Relaxed crystal structures

MoO3 (Pnma), relaxed in r2SCAN+D4:
{"group": "Pbnm", "cell": {"a": 3.912, "b": 13.993, "c": 3.673}, "sites": [["Mo", "4c", 0.0777, 0.1039, 0.25], ["O", "4c", 0.4999, 0.4346, 0.25], ["O", "4c", 0.5196, 0.0883, 0.25], ["O", "4c", 0.0341, 0.2224, 0.25]]}

TaMoSe3Cl (P3m1), relaxed in r2SCAN+D4:
{"group": "P3m1", "cell": {"a": 3.312, "c": 13.215}, "sites": [["Ta", "1a", 0, 0, 0], ["Se", "1b", "1/3", "2/3", 0.1282], ["Se", "1a", 0, 0, 0.3768], ["Mo", "1b", "1/3", "2/3", 0.5022], ["Se", "1a", 0, 0, 0.6271], ["Cl", "1b", "1/3", "2/3", 0.8741]]}

TaMoSe3Br (P3m1), relaxed in r2SCAN+D4:
{"group": "P3m1", "cell": {"a": 3.347, "c": 14.441}, "sites": [["Ta", "1b", "1/3", "2/3", 0], ["Se", "1a", 0, 0, 0.1164], ["Se", "1a", 0, 0, 0.3819], ["Mo", "1c", "2/3", "1/3", 0.4958], ["Se", "1a", 0, 0, 0.6094], ["Br", "1a", 0, 0, 0.8739]]}

W2MoSe4S2 (P3m1), relaxed in r2SCAN+D4:
{"group": "P3m1", "cell": {"a": 3.255, "c": 21.214}, "sites": [["W", "1b", "1/3", "2/3", 0], ["Se", "1a", 0, 0, 0.0792], ["Se", "1a", 0, 0, 0.2609], ["Mo", "1c", "2/3", "1/3", 0.3398], ["Se", "1a", 0, 0, 0.4186], ["S", "1a", 0, 0, 0.5982], ["W", "1c", "2/3", "1/3", 0.6704], ["S", "1a", 0, 0, 0.7427], ["Se", "1a", 0, 0, 0.9208]]}

Mo2CCl2 (P-3m1), relaxed in r2SCAN+D4:
{"group": "P-3m1", "cell": {"a": 3.365, "c": 8.462}, "sites": [["C", "1a", 0, 0, 0], ["Mo", "2d", "1/3", "2/3", 0.1103], ["Cl", "2d", "1/3", "2/3", 0.6836]]}

WMoS4 (P-6m2), relaxed in r2SCAN+D4:
{"group": "P-6m2", "cell": {"a": 3.173, "c": 12.518}, "sites": [["W", "1a", 0, 0, 0], ["Mo", "1d", "1/3", "2/3", 0.5], ["S", "2h", "1/3", "2/3", 0.1246], ["S", "2g", 0, 0, 0.3759]]}
